Relaxed point defects in NaBi3O4Br2 (Cmcm)

Each is one defect in a periodic cell, named by the atoms that it adds and removes. Nearby atoms may have rearranged, and its site needn't be the most stable one. Unless it was free, the lattice is the bulk crystal's, which may come from another functional.

One O vacancy (Bi18Br12Na6O23, charge +1, atomic moments summing to 0.6 μB), loosely relaxed in r2SCAN:
59
Lattice="-8.371 -6.3583 0 8.371 -6.3583 0 0 0 11.109" pbc="T T T"
Bi -0.011 -10.647 0.05
Br -5.578 -6.32 0.041
Bi 2.789 -4.297 0.031
O -1.466 -9.556 1.339
O -4.241 -3.29 1.334
O -1.344 -3.216 1.327
O 1.338 -3.22 1.345
O 4.236 -3.218 1.341
O 1.439 -9.551 1.417
Na -0.113 -8.185 2.667
Bi -5.536 -4.386 2.694
Na -5.586 -8.341 2.788
Na 5.552 -8.346 2.755
Br 2.78 -6.4 2.774
Br -2.846 -6.318 2.781
Bi -0.015 -4.302 2.773
Bi 5.585 -4.308 2.764
Br -0.021 -0.033 2.771
O -4.11 -9.574 4.209
O -1.408 -9.557 4.181
O 4.005 -9.6 4.225
O -1.377 -3.209 4.204
O 1.32 -3.216 4.208
Bi 0.003 -10.666 5.508
Br -5.574 -6.369 5.549
Br -0.019 -6.389 5.507
Br 5.546 -6.386 5.544
Bi -2.793 -4.291 5.535
Bi 2.787 -4.287 5.518
Bi -2.778 -8.437 5.587
Bi -0.007 -2.056 5.579
Bi 2.865 -8.36 5.675
O -1.324 -9.56 6.892
O 1.37 -9.494 6.852
O 4.259 -9.438 6.913
O -1.45 -3.152 6.903
O 1.454 -3.136 6.894
O 4.133 -3.15 6.9
Br 0.015 -12.671 8.328
Bi -5.578 -8.406 8.322
Bi -0.003 -8.43 8.333
Br 2.772 -6.424 8.285
Br -2.774 -6.347 8.316
Na -5.565 -4.383 8.339
Na 0.015 -4.382 8.323
Na 5.584 -4.398 8.343
Bi 5.636 -8.378 8.361
O -1.336 -9.506 9.766
O 1.351 -9.508 9.785
O -4.094 -3.129 9.767
O -1.413 -3.142 9.753
O 1.463 -3.137 9.766
O 4.13 -3.148 9.757
Bi -2.805 -8.423 11.063
Bi 2.802 -8.427 11.088
Br 0.007 -6.389 11.108
Br 5.579 -6.36 11.107
Bi -2.747 -4.318 11.095
Bi 0.016 -2.053 11.088

One Br vacancy (Bi18Br11Na6O24, charge +1), loosely relaxed in r2SCAN:
59
Lattice="-8.371 -6.3583 0 8.371 -6.3583 0 0 0 11.109" pbc="T T T"
Bi 0.001 -10.64 0.032
Bi -2.813 -4.288 0.009
Bi 2.814 -4.29 0.008
O -4.233 -3.215 1.329
O -1.326 -3.246 1.307
O 1.331 -3.24 1.308
O 4.24 -3.219 1.328
O -1.448 -9.553 1.358
O 1.453 -9.557 1.358
Br -2.679 -6.395 2.72
Br 2.686 -6.397 2.725
Na -5.585 -8.331 2.76
Na 5.583 -8.327 2.755
Bi -5.588 -4.318 2.781
Bi 0.001 -4.294 2.799
Bi 5.594 -4.32 2.778
Br 0.006 -0.006 2.766
Na 0.001 -8.388 2.869
O -4.124 -9.571 4.197
O -1.451 -9.616 4.231
O 1.454 -9.614 4.231
O 4.13 -9.567 4.197
O -1.332 -3.191 4.184
O 1.338 -3.193 4.185
Bi 0.002 -10.702 5.542
Br 0.003 -6.358 5.548
Br 5.532 -6.357 5.547
Bi -2.785 -4.281 5.514
Bi 2.789 -4.28 5.517
Bi 0.001 -2.009 5.549
Bi -2.787 -8.431 5.581
Bi 2.788 -8.432 5.578
Br -5.534 -6.361 5.55
O -1.334 -9.522 6.907
O 1.336 -9.521 6.908
O -4.125 -3.142 6.898
O -1.453 -3.094 6.86
O 1.454 -3.093 6.861
O 4.129 -3.145 6.9
Na 0.002 -4.316 8.231
Br 0.002 -12.705 8.333
Bi -5.59 -8.392 8.314
Bi -0.001 -8.417 8.293
Bi 5.594 -8.39 8.313
Na -5.583 -4.381 8.338
Na 5.584 -4.379 8.341
Br -2.684 -6.314 8.374
Br 2.686 -6.315 8.372
O -1.45 -3.154 9.734
O 1.449 -3.156 9.734
O -4.235 -9.491 9.765
O -1.328 -9.469 9.784
O 1.329 -9.465 9.784
O 4.236 -9.492 9.763
Bi -2.81 -8.42 11.084
Bi 2.815 -8.42 11.084
Br -5.564 -6.355 11.1
Br 5.568 -6.358 11.102
Bi 0 -2.067 11.061

One Br vacancy (Bi18Br11Na6O24, charge -1), loosely relaxed in r2SCAN:
59
Lattice="-8.371 -6.3583 0 8.371 -6.3583 0 0 0 11.109" pbc="T T T"
Br -0.002 -6.361 0.006
Bi -2.8 -4.29 0.014
Bi 2.805 -4.286 0.028
Bi 0.002 -10.674 0.12
O -4.112 -9.591 1.319
O -1.433 -9.513 1.346
O 1.429 -9.508 1.348
O -4.274 -3.253 1.293
O -1.346 -3.209 1.354
O 1.341 -3.199 1.358
Bi -2.663 -10.688 2.77
Bi 2.637 -10.698 2.772
Na -5.514 -8.377 2.783
Na 5.494 -8.393 2.763
Na -0.005 -8.251 2.777
Br -2.806 -6.366 2.776
Br 2.812 -6.367 2.768
Bi -0.003 -4.313 2.768
O -1.436 -9.512 4.194
O 1.425 -9.511 4.197
O -4.265 -3.243 4.232
O -1.342 -3.202 4.179
O 1.342 -3.21 4.183
O 4.267 -3.248 4.246
Bi -0.003 -10.675 5.423
Br 0.003 -6.365 5.527
Bi -2.805 -4.288 5.516
Bi 2.793 -4.292 5.524
Bi -0.003 -2.034 5.541
Bi -2.793 -8.425 5.604
Bi 2.792 -8.423 5.596
Br -5.561 -6.368 5.573
Br 5.563 -6.375 5.564
O -1.357 -9.536 6.89
O 1.358 -9.532 6.889
O 4.12 -3.155 6.921
O -4.135 -3.149 6.907
O -1.449 -3.118 6.88
O 1.449 -3.11 6.876
Br 0 -12.712 8.332
Bi 0 -8.47 8.323
Bi -5.583 -8.401 8.329
Bi 5.583 -8.404 8.322
Br -2.758 -6.316 8.325
Br 2.764 -6.315 8.328
Na -5.58 -4.399 8.315
Na 5.581 -4.391 8.334
Na 0 -4.337 8.324
O -4.122 -3.153 9.725
O 4.135 -3.146 9.747
O -1.356 -9.527 9.762
O 1.356 -9.537 9.757
O -1.446 -3.112 9.771
O 1.449 -3.12 9.769
Bi 2.793 -8.433 11.046
Bi -2.792 -8.42 11.055
Br -5.567 -6.375 11.084
Br 5.562 -6.364 11.081
Bi -0.001 -2.033 11.107

One Bi vacancy (Bi17Br12Na6O24, charge -3), loosely relaxed in r2SCAN:
59
Lattice="-8.371 -6.3583 0 8.371 -6.3583 0 0 0 11.109" pbc="T T T"
Bi -0.003 -10.654 0.017
Bi -0.001 -2.078 0.047
Bi -2.7 -4.273 0.079
Bi 2.695 -4.273 0.073
O -1.48 -3.037 1.235
O 1.472 -3.045 1.234
O -1.43 -9.559 1.346
O 1.425 -9.564 1.347
O -4.291 -3.26 1.36
O 4.285 -3.264 1.355
Br -0.002 -12.669 2.779
Na -5.598 -8.412 2.775
Na 5.591 -8.408 2.779
Na -0.002 -8.27 2.777
Br -2.938 -6.508 2.784
Br 2.934 -6.51 2.777
Bi -5.611 -4.328 2.775
Bi 5.606 -4.329 2.774
O -1.431 -9.565 4.204
O 1.425 -9.562 4.206
O -4.291 -3.268 4.195
O 4.285 -3.263 4.191
O -1.476 -3.05 4.313
O 1.47 -3.05 4.312
Bi -0.003 -10.655 5.535
Bi -2.699 -4.264 5.48
Bi 2.695 -4.272 5.475
Bi -0.005 -2.09 5.501
Bi -2.821 -8.437 5.565
Bi 2.817 -8.439 5.57
Br -0.004 -6.424 5.563
Br -5.586 -6.265 5.637
Br 5.581 -6.262 5.64
O -1.352 -9.5 6.898
O 1.349 -9.508 6.902
O -4.09 -3.135 6.881
O 4.084 -3.134 6.874
O -1.411 -3.224 6.965
O 1.406 -3.224 6.959
Br -0.002 -12.572 8.328
Bi -0.002 -8.403 8.33
Br -2.768 -6.424 8.326
Br 2.766 -6.424 8.33
Na -0.001 -4.465 8.331
Na -5.54 -4.362 8.338
Na 5.535 -4.361 8.327
Bi -2.706 -2.099 8.331
Bi 2.702 -2.098 8.327
O -1.409 -3.223 9.703
O 1.408 -3.222 9.698
O -1.354 -9.504 9.76
O 1.347 -9.499 9.763
O -4.087 -3.132 9.789
O 4.085 -3.131 9.783
Br -5.588 -6.263 11.014
Br 5.581 -6.262 11.01
Bi -2.82 -8.432 11.092
Bi 2.814 -8.434 11.096
Br -0.001 -6.422 11.096

One Bi vacancy (Bi17Br12Na6O24, charge -2, atomic moments summing to 0.9 μB), relaxed in r2SCAN:
59
Lattice="-8.371 -6.3583 0 8.371 -6.3583 0 0 0 11.109" pbc="T T T"
Bi -0.004 -10.646 0.02
Bi -0.002 -2.135 0.04
Bi -2.731 -4.269 0.079
Bi 2.725 -4.272 0.074
O 1.476 -3.046 1.249
O -1.431 -9.553 1.346
O 1.425 -9.557 1.346
O -1.483 -3.04 1.251
O -4.293 -3.26 1.359
O 4.287 -3.266 1.353
Na -5.577 -8.376 2.775
Na 5.569 -8.375 2.779
Na -0.003 -8.258 2.776
Br -2.95 -6.489 2.778
Br 2.944 -6.489 2.776
Bi -5.622 -4.328 2.777
Bi 5.615 -4.328 2.775
Br -0.002 -0.007 2.777
O -1.431 -9.558 4.205
O 1.425 -9.554 4.206
O -4.293 -3.268 4.199
O 4.286 -3.26 4.192
O -1.483 -3.048 4.301
O 1.474 -3.047 4.299
Bi -0.002 -10.645 5.532
Bi -2.731 -4.274 5.477
Bi 2.726 -4.27 5.472
Bi -0.004 -2.138 5.51
Bi -2.808 -8.429 5.567
Bi 2.804 -8.43 5.572
Br -0.004 -6.4 5.569
Br -5.612 -6.286 5.645
Br 5.607 -6.276 5.66
O -1.351 -9.497 6.898
O 1.35 -9.504 6.902
O -1.413 -3.218 6.95
O 1.406 -3.217 6.946
O -4.085 -3.134 6.88
O 4.081 -3.136 6.874
Br 0 -12.662 8.329
Bi -0.002 -8.397 8.33
Br -2.788 -6.407 8.33
Br 2.785 -6.408 8.328
Na -0.002 -4.475 8.33
Na -5.544 -4.366 8.336
Na 5.54 -4.365 8.326
Bi -2.721 -2.086 8.332
Bi 2.718 -2.086 8.328
O -1.41 -3.217 9.714
O 1.408 -3.217 9.71
O -1.355 -9.502 9.759
O 1.346 -9.497 9.763
O -4.085 -3.135 9.787
O 4.082 -3.133 9.781
Br -5.61 -6.274 10.999
Br 5.609 -6.286 11.013
Bi -2.809 -8.427 11.09
Bi 2.803 -8.427 11.094
Br -0.002 -6.398 11.09

One interstitial O atom (Bi18Br12Na6O25, charge -2), loosely relaxed in r2SCAN:
61
Lattice="-8.371 -6.3583 0 8.371 -6.3583 0 0 0 11.109" pbc="T T T"
Bi -2.791 -4.201 0.033
Br -5.465 -6.385 0.073
Br -0.119 -6.387 0.069
Bi -2.799 -8.533 0.304
O -1.336 -9.868 1.224
O 4.134 -3.539 1.214
O 1.451 -9.598 1.292
O 4.121 -9.464 1.336
O 1.347 -3.233 1.295
O -1.324 -3.112 1.336
Na -5.396 -8.53 2.773
O -2.815 -8.499 2.754
Na -0.156 -8.508 2.767
Na 5.583 -8.267 2.776
Br 2.691 -6.453 2.779
Br -2.783 -5.66 2.78
Bi -5.565 -4.253 2.775
Bi -0.007 -4.252 2.777
Bi 5.585 -4.301 2.78
Br 0.1 -0.09 2.778
O 4.117 -9.465 4.216
O -1.323 -3.105 4.216
O -1.339 -9.847 4.323
O 1.447 -9.591 4.253
O 4.143 -3.521 4.34
O 1.35 -3.234 4.259
Bi -2.795 -8.533 5.286
Br -5.472 -6.375 5.486
Br -0.115 -6.372 5.495
Bi -2.791 -4.198 5.519
Bi 2.746 -8.367 5.572
Br 5.585 -6.39 5.644
Bi 0.043 -2.007 5.573
Bi 0.069 -10.73 5.653
Bi 2.714 -4.376 5.663
O -1.324 -9.53 6.904
O 1.351 -9.448 6.936
O 4.225 -9.411 6.899
O 4.098 -3.168 6.911
O -1.441 -3.053 6.899
O 1.427 -3.09 6.942
Bi -5.497 -8.389 8.336
Bi -0.1 -8.393 8.333
Bi 5.577 -8.328 8.331
Br -8.296 -6.362 8.33
Br 2.71 -6.367 8.328
Br -2.794 -6.233 8.329
Na -5.534 -4.292 8.325
Na -0.061 -4.293 8.328
Na 5.575 -4.298 8.337
O 1.357 -9.446 9.719
O 1.417 -3.093 9.72
O -1.314 -9.537 9.752
O 4.224 -9.419 9.76
O 4.087 -3.177 9.752
O -1.442 -3.053 9.761
Bi 0.072 -10.737 10.997
Br 5.579 -6.402 11.021
Bi 2.707 -4.384 10.995
Bi 2.749 -8.37 11.087
Bi 0.04 -2.007 11.089

One interstitial O atom (Bi18Br12Na6O25, charge -1, atomic moments summing to 0.9 μB), loosely relaxed in r2SCAN:
61
Lattice="-8.371 -6.3583 0 8.371 -6.3583 0 0 0 11.109" pbc="T T T"
Bi -2.775 -4.266 0.036
Bi -2.847 -8.517 0.114
Br -5.491 -6.405 0.068
Br -0.084 -6.424 0.052
O 4.207 -3.573 1.181
O -1.338 -9.673 1.26
O 1.493 -9.627 1.328
O -1.308 -3.188 1.348
O 1.365 -3.243 1.303
O 4.161 -9.543 1.359
O -3.219 -8.242 2.387
Na -5.494 -8.462 2.746
Na 0.024 -8.373 2.733
Bi -2.747 -10.55 2.798
Na 5.61 -8.298 2.781
Br 2.75 -6.435 2.8
Bi -5.542 -4.304 2.79
Bi 0.033 -4.283 2.795
Br 0.046 -0.038 2.787
Br -2.596 -5.912 2.894
O 1.471 -9.583 4.213
O -1.381 -9.508 4.249
O 4.144 -9.515 4.221
O -1.3 -3.153 4.227
O 1.377 -3.209 4.24
O 4.218 -3.352 4.338
Bi -0.007 -10.634 5.54
Br -5.545 -6.326 5.546
Bi -2.774 -4.225 5.548
Bi -2.833 -8.439 5.579
Bi 2.773 -8.395 5.579
Br 5.592 -6.356 5.58
Br -0.031 -6.318 5.6
Bi 2.76 -4.342 5.599
Bi 0.038 -2.018 5.584
O -1.385 -9.5 6.902
O 1.308 -9.48 6.902
O 4.225 -9.444 6.917
O -1.447 -3.059 6.912
O 1.436 -3.13 6.924
O 4.106 -3.148 6.938
Br 2.761 -6.378 8.324
Br -8.342 -6.34 8.317
Br -2.793 -6.301 8.336
Na -0.06 -4.351 8.305
Na 5.561 -4.378 8.347
Na -5.571 -4.343 8.312
Bi -5.58 -8.408 8.358
Bi -0.06 -8.421 8.36
Bi 5.57 -8.359 8.354
O -1.31 -9.6 9.714
O 1.379 -3.151 9.728
O 4.031 -3.231 9.719
O 1.361 -9.482 9.754
O 4.234 -9.493 9.769
O -1.457 -3.106 9.769
Bi 2.694 -4.42 11.012
Bi 0.036 -10.717 11.064
Bi 2.791 -8.427 11.099
Br 5.607 -6.437 11.103
Bi 0.016 -2.048 11.091

One interstitial Br atom (Bi18Br13Na6O24, charge +1), loosely relaxed in r2SCAN:
61
Lattice="-8.371 -6.3583 0 8.371 -6.3583 0 0 0 11.109" pbc="T T T"
Bi 2.825 -4.353 0.041
Bi -2.835 -4.333 0.019
Br -5.708 -6.373 0.082
O -4.153 -9.535 1.328
O -1.471 -9.499 1.326
O 1.463 -9.466 1.318
O 4.165 -9.472 1.311
O -1.338 -3.31 1.311
O 1.335 -3.285 1.334
Br 7.475 -6.515 1.985
Bi 2.849 -10.522 2.733
Na -5.574 -8.457 2.729
Bi -2.843 -10.534 2.813
Na 5.572 -8.442 2.822
Na 0 -8.274 2.777
Br -2.855 -6.363 2.783
Br 2.852 -6.359 2.77
Bi -0.003 -4.384 2.776
Br -7.462 -6.51 3.588
O -4.163 -9.486 4.237
O -1.463 -9.472 4.231
O 1.472 -9.5 4.226
O 4.154 -9.528 4.223
O -1.338 -3.282 4.22
O 1.335 -3.317 4.244
Br 5.707 -6.374 5.47
Bi -2.829 -4.351 5.511
Bi 2.832 -4.338 5.536
Bi -0.016 -10.499 5.602
Bi 2.818 -8.356 5.581
Bi -2.817 -8.329 5.604
Br 0.003 -6.342 5.553
Br -5.57 -6.316 5.68
Bi -0.021 -2.238 5.696
O -4.223 -9.488 6.898
O -1.348 -9.359 6.929
O 1.336 -9.363 6.925
O -1.479 -3.311 6.939
O 1.484 -3.281 6.948
O -4.149 -3.162 6.884
Br 0 -12.681 8.332
Bi 5.573 -8.475 8.308
Bi -0.002 -8.243 8.329
Br -2.893 -6.343 8.338
Br 2.89 -6.343 8.323
Na -0.002 -4.548 8.338
Na 5.626 -4.319 8.311
Bi -5.576 -8.477 8.354
Na -5.629 -4.316 8.351
O -1.339 -9.364 9.734
O 1.346 -9.355 9.731
O -1.487 -3.275 9.717
O 1.476 -3.307 9.726
O 4.219 -9.484 9.761
O 4.148 -3.164 9.776
Br 5.574 -6.317 10.99
Bi 0.018 -2.233 10.97
Bi 0.015 -10.498 11.058
Bi -2.82 -8.358 11.08
Bi 2.814 -8.322 11.053
Br -0.006 -6.339 11.106

One interstitial Br atom (Bi18Br13Na6O24, charge -1), loosely relaxed in r2SCAN:
61
Lattice="-8.371 -6.3583 0 8.371 -6.3583 0 0 0 11.109" pbc="T T T"
Bi 0.039 -10.631 0.024
Bi 0.016 -2.146 0.03
Br -0.019 -6.435 0.053
O -1.447 -9.575 1.32
O 1.306 -3.432 1.317
O -4.222 -3.206 1.314
O 4.214 -3.235 1.255
O 1.466 -9.555 1.37
O -1.345 -3.297 1.368
Br -6.515 -6.648 1.723
Br -2.824 -6.372 2.748
Bi 5.573 -4.324 2.747
Na 5.569 -8.452 2.766
Na -0.016 -8.339 2.781
Br 2.872 -6.407 2.783
Bi -0.052 -4.456 2.778
Bi -5.531 -4.21 2.847
Na 2.82 -2.388 2.842
Br 7.502 -6.506 3.15
O -1.469 -9.588 4.194
O 1.305 -3.358 4.203
O -1.346 -3.333 4.229
O 1.431 -9.506 4.254
O 4.182 -9.442 4.306
O 4.227 -3.302 4.252
Br 0.021 -6.445 5.431
Bi -0.005 -10.621 5.542
Bi 0.001 -2.151 5.548
Bi -2.822 -8.447 5.562
Bi 2.786 -8.347 5.631
Br -5.61 -6.328 5.599
Bi 2.79 -4.395 5.558
Bi -2.834 -4.282 5.585
Br 5.456 -6.229 5.926
O -1.346 -9.464 6.885
O 1.324 -9.461 6.909
O 1.412 -3.25 6.882
O 4.126 -3.183 6.878
O -1.473 -3.139 6.905
O 4.239 -9.43 6.95
Br -2.422 -6.359 8.189
Na 2.765 -10.533 8.276
Bi -5.615 -8.446 8.281
Bi -0.022 -8.363 8.335
Na -0.03 -4.402 8.339
Na 5.602 -4.384 8.306
Br -0.027 -0.045 8.326
Bi 5.625 -8.343 8.354
Br 2.652 -6.351 8.372
O -1.333 -9.519 9.744
O 4.133 -3.164 9.701
O 1.341 -9.44 9.799
O 4.259 -9.396 9.778
O -1.441 -3.156 9.756
O 1.461 -3.165 9.771
Br -5.195 -6.092 10.079
Bi -2.812 -8.445 11.035
Br 5.598 -6.307 11.021
Bi 2.797 -8.379 11.107
Bi 2.808 -4.364 11.071
Bi -2.818 -4.302 11.085

One interstitial Br atom (Bi18Br13Na6O24, charge +2, atomic moments summing to 0.8 μB), loosely relaxed in r2SCAN:
61
Lattice="-8.371 -6.3583 0 8.371 -6.3583 0 0 0 11.109" pbc="T T T"
Br -0.004 -6.326 0.016
Bi 2.84 -4.354 0.035
Bi -2.843 -4.331 0.012
Br -5.723 -6.389 0.087
O -4.151 -9.543 1.331
O -1.466 -9.514 1.324
O 1.464 -9.476 1.318
O 4.162 -9.489 1.31
O -1.329 -3.304 1.307
O 1.327 -3.273 1.334
Br 7.486 -6.527 1.968
Bi 2.844 -10.536 2.736
Na -5.56 -8.448 2.733
Bi -2.841 -10.546 2.81
Na 5.56 -8.442 2.82
Na 0.001 -8.277 2.776
Br -2.845 -6.336 2.784
Br 2.841 -6.334 2.771
Bi -0.002 -4.368 2.775
Br -7.476 -6.516 3.607
O -4.161 -9.499 4.239
O -1.465 -9.48 4.231
O 1.466 -9.515 4.228
O 4.15 -9.539 4.222
O -1.328 -3.272 4.219
O 1.326 -3.307 4.247
Br 5.723 -6.393 5.464
Br 0.002 -6.326 5.537
Bi -2.843 -4.352 5.518
Bi 2.84 -4.333 5.54
Bi -0.022 -10.497 5.603
Bi 2.808 -8.362 5.578
Bi -2.814 -8.331 5.603
Br -5.571 -6.311 5.689
Bi -0.027 -2.245 5.7
O -4.225 -9.488 6.9
O -1.351 -9.358 6.931
O 1.331 -9.367 6.927
O -1.477 -3.288 6.939
O 1.48 -3.253 6.939
O -4.153 -3.159 6.884
Bi 5.553 -8.455 8.306
Bi -0.002 -8.239 8.329
Br -2.894 -6.334 8.343
Br 2.891 -6.332 8.319
Na -0.002 -4.532 8.334
Na -5.625 -4.316 8.348
Na 5.623 -4.319 8.314
Br -0.001 -0.072 8.329
Bi -5.554 -8.458 8.356
O -1.334 -9.368 9.733
O 1.348 -9.355 9.729
O -1.483 -3.25 9.724
O 1.475 -3.289 9.725
O 4.222 -9.485 9.76
O 4.151 -3.162 9.777
Br 5.576 -6.318 10.983
Bi 0.025 -2.242 10.963
Bi 0.019 -10.497 11.057
Bi -2.81 -8.364 11.083
Bi 2.811 -8.326 11.055

One interstitial Na atom (Bi18Br12Na7O24, charge +1), relaxed in r2SCAN:
61
Lattice="-8.371 -6.3583 0 8.371 -6.3583 0 0 0 11.109" pbc="T T T"
Br -5.578 -6.396 0.036
O -1.397 -9.57 1.348
O 1.459 -9.576 1.326
O 4.127 -9.573 1.326
O 1.316 -3.311 1.318
O 4.278 -3.323 1.315
O -1.388 -3.214 1.347
Bi -2.611 -10.706 2.773
Na 0.053 -8.307 2.774
Na 5.532 -8.307 2.774
Na -5.619 -7.779 2.803
Br 2.787 -6.663 2.77
Br -2.799 -6.398 2.776
Bi -5.578 -4.276 2.774
Bi -0.174 -4.343 2.774
Na 2.797 -4.02 2.775
Br 0.004 -0.04 2.776
O -1.399 -9.57 4.202
O 1.457 -9.573 4.223
O 4.126 -9.573 4.222
O 1.317 -3.302 4.225
O 4.27 -3.305 4.226
O -1.388 -3.211 4.203
Br -5.58 -6.389 5.52
Bi 0.029 -10.66 5.557
Bi -2.784 -8.439 5.558
Bi 2.791 -8.412 5.583
Br -0.009 -6.351 5.562
Br 5.591 -6.351 5.565
Bi -2.818 -4.302 5.557
Bi -0.005 -2.08 5.56
Bi 2.793 -4.323 5.702
O -4.241 -9.468 6.929
O -1.344 -9.502 6.891
O 1.335 -9.491 6.911
O 4.246 -9.489 6.91
O -1.446 -3.147 6.892
O 1.452 -3.108 6.929
Bi -0.022 -8.393 8.328
Bi 5.602 -8.394 8.329
Bi -5.58 -8.322 8.33
Br -8.34 -6.349 8.331
Br -2.822 -6.347 8.332
Br 2.792 -6.27 8.328
Na -0.017 -4.381 8.325
Na 5.598 -4.379 8.324
Na -5.581 -4.348 8.325
O -4.242 -9.469 9.726
O 1.336 -9.49 9.745
O -4.126 -3.136 9.745
O 1.452 -3.114 9.724
O -1.344 -9.508 9.764
O -1.444 -3.147 9.764
Bi 2.79 -4.327 10.954
Bi 0.031 -10.661 11.1
Bi -2.785 -8.444 11.098
Bi 2.793 -8.416 11.074
Br -0.009 -6.354 11.097
Br 5.591 -6.359 11.099
Bi -2.818 -4.303 11.101
Bi -0.002 -2.084 11.096

One interstitial Bi atom (Bi19Br12Na6O24, charge +5), loosely relaxed in r2SCAN:
61
Lattice="-8.371 -6.3583 0 8.371 -6.3583 0 0 0 11.109" pbc="T T T"
Br -5.584 -6.44 0.027
O -1.406 -9.622 1.317
O 1.453 -9.478 1.325
O 4.133 -9.473 1.327
O 1.355 -3.483 1.317
O 4.24 -3.505 1.316
O -1.38 -3.271 1.316
Bi -2.347 -10.892 2.775
Bi 2.793 -10.473 2.773
Na -0.035 -8.305 2.769
Na 5.619 -8.305 2.772
Br -2.803 -6.368 2.781
Br 2.791 -6.438 2.775
Bi -0.441 -4.532 2.779
Bi 2.796 -3.788 2.753
Br 0.008 -0.017 2.777
Na -5.599 -7.059 2.855
O -1.409 -9.62 4.235
O 1.451 -9.471 4.221
O 4.134 -9.473 4.221
O 1.367 -3.45 4.198
O 4.233 -3.449 4.192
O -1.376 -3.256 4.235
Bi 0.11 -10.639 5.581
Bi 2.792 -8.352 5.616
Br -5.577 -6.374 5.606
Br 5.675 -6.354 5.571
Br -0.093 -6.349 5.57
Bi -2.898 -4.279 5.582
Bi -2.699 -8.442 5.657
Bi -0.091 -2.079 5.659
Bi 2.789 -4.472 5.931
O -1.29 -9.482 6.913
O 1.372 -9.448 6.922
O 4.208 -9.448 6.923
O 1.42 -3.163 6.934
O 4.161 -3.165 6.934
O -1.499 -3.122 6.914
Bi -5.582 -8.329 8.329
Bi 0.024 -8.346 8.332
Bi 5.554 -8.347 8.335
Br -2.838 -6.512 8.335
Br 2.789 -6.27 8.312
Na -5.581 -4.364 8.322
Na -0.135 -4.415 8.319
Na 5.713 -4.415 8.321
Br 0.049 -0.156 8.337
O -1.292 -9.493 9.744
O 1.371 -9.456 9.734
O 4.206 -9.463 9.736
O 1.416 -3.183 9.701
O 4.159 -3.177 9.705
O -1.502 -3.136 9.744
Bi 2.788 -4.499 10.695
Bi -2.71 -8.458 10.999
Bi 2.792 -8.359 11.037
Bi -0.081 -2.1 10.997
Bi 0.106 -10.646 11.076
Br -0.091 -6.369 11.098
Br 5.681 -6.365 11.089
Bi -2.897 -4.291 11.078

One interstitial Bi atom (Bi19Br12Na6O24, charge +3), loosely relaxed in r2SCAN:
61
Lattice="-8.371 -6.3583 0 8.371 -6.3583 0 0 0 11.109" pbc="T T T"
O 1.42 -9.604 1.289
O -1.467 -9.51 1.299
O -4.262 -3.24 1.288
O -1.375 -3.158 1.296
O -4.249 -9.469 1.419
O 1.404 -3.1 1.41
Br 2.761 -7.024 2.749
Bi -0.212 -4.246 2.749
Bi -2.628 -10.6 2.754
Na 0.034 -8.301 2.753
Na 5.497 -8.303 2.751
Bi -5.609 -8.138 2.755
Br -2.765 -6.333 2.759
Br 8.307 -6.348 2.753
Na 2.771 -4.528 2.758
Bi -5.604 -4.282 2.751
O -4.238 -9.456 4.092
O 1.418 -3.108 4.084
O 1.423 -9.602 4.216
O -1.463 -9.513 4.207
O -4.259 -3.244 4.216
O -1.368 -3.155 4.206
Bi 2.766 -8.416 5.549
Br -5.599 -6.375 5.517
Br 0.017 -6.241 5.52
Br 5.518 -6.248 5.512
Bi -0.005 -10.624 5.564
Bi -2.757 -8.324 5.587
Bi -2.832 -4.263 5.565
Bi -0.083 -1.963 5.589
Bi 2.767 -4.23 5.727
O 1.312 -9.471 6.9
O 4.219 -9.47 6.901
O -4.245 -9.39 6.891
O -1.348 -9.397 6.879
O -1.491 -3.034 6.879
O 1.405 -3.03 6.887
Bi 0.01 -8.323 8.306
Bi 5.519 -8.321 8.308
Bi -5.606 -8.235 8.309
Br -2.846 -6.366 8.304
Br 2.77 -6.085 8.307
Na -5.607 -4.318 8.307
Na -0.058 -4.301 8.306
Na 5.591 -4.299 8.308
Br -0.001 -0.008 8.309
O 1.31 -9.47 9.713
O 4.216 -9.469 9.713
O -4.245 -9.385 9.727
O -1.351 -9.395 9.736
O -1.494 -3.039 9.733
O 1.405 -3.032 9.722
Bi 2.766 -4.224 10.893
Bi -2.757 -8.32 11.025
Bi -2.837 -4.266 11.048
Bi -0.083 -1.965 11.024
Bi -0.007 -10.624 11.051
Bi 2.764 -8.416 11.064
Br -5.609 -6.37 11.094
Br 0.013 -6.24 11.095
Br 5.514 -6.244 11.1

One interstitial Bi atom (Bi19Br12Na6O24, charge +4, atomic moments summing to 0.9 μB), loosely relaxed in r2SCAN:
61
Lattice="-8.371 -6.3583 0 8.371 -6.3583 0 0 0 11.109" pbc="T T T"
Br -5.579 -6.403 0.012
O -1.377 -9.591 1.323
O 1.457 -9.544 1.314
O 4.127 -9.542 1.316
O 1.34 -3.396 1.311
O 4.254 -3.399 1.323
O -1.406 -3.234 1.329
Bi -2.37 -10.816 2.771
Bi 2.79 -10.553 2.775
Na 0.027 -8.308 2.767
Na 5.554 -8.308 2.772
Na -5.577 -7.316 2.807
Br 2.789 -6.807 2.772
Br -2.786 -6.357 2.78
Br 8.368 -6.356 2.776
Bi -0.418 -4.457 2.784
Bi 2.79 -3.995 2.769
O -1.383 -9.585 4.222
O 1.454 -9.536 4.231
O 4.124 -9.539 4.234
O 1.33 -3.368 4.209
O 4.239 -3.363 4.218
O -1.412 -3.225 4.228
Bi 0.083 -10.655 5.587
Bi -2.728 -8.439 5.616
Bi 2.789 -8.399 5.616
Br -5.577 -6.371 5.565
Br -0.043 -6.337 5.563
Br 5.618 -6.339 5.563
Bi -2.876 -4.295 5.595
Bi -0.064 -2.078 5.617
Bi 2.792 -4.394 5.924
O -1.316 -9.477 6.9
O 1.353 -9.476 6.93
O 4.227 -9.47 6.933
O -1.475 -3.119 6.904
O -4.218 -9.468 6.957
O 1.43 -3.104 6.951
Bi 0.002 -8.359 8.329
Bi 5.58 -8.358 8.335
Bi -5.58 -8.265 8.331
Br -2.826 -6.452 8.332
Br 2.791 -6.248 8.322
Na -5.58 -4.371 8.324
Na -0.098 -4.385 8.322
Na 5.679 -4.386 8.322
Br 0.04 -0.096 8.333
O -4.219 -9.474 9.698
O 1.355 -9.479 9.725
O 4.228 -9.485 9.727
O 1.429 -3.122 9.692
O -1.315 -9.488 9.754
O -1.473 -3.128 9.758
Bi 2.79 -4.415 10.718
Bi -2.73 -8.45 11.039
Bi 2.792 -8.408 11.04
Bi -0.056 -2.093 11.041
Bi 0.084 -10.664 11.064
Br -0.038 -6.354 11.101
Br 5.628 -6.353 11.102
Bi -2.871 -4.305 11.07
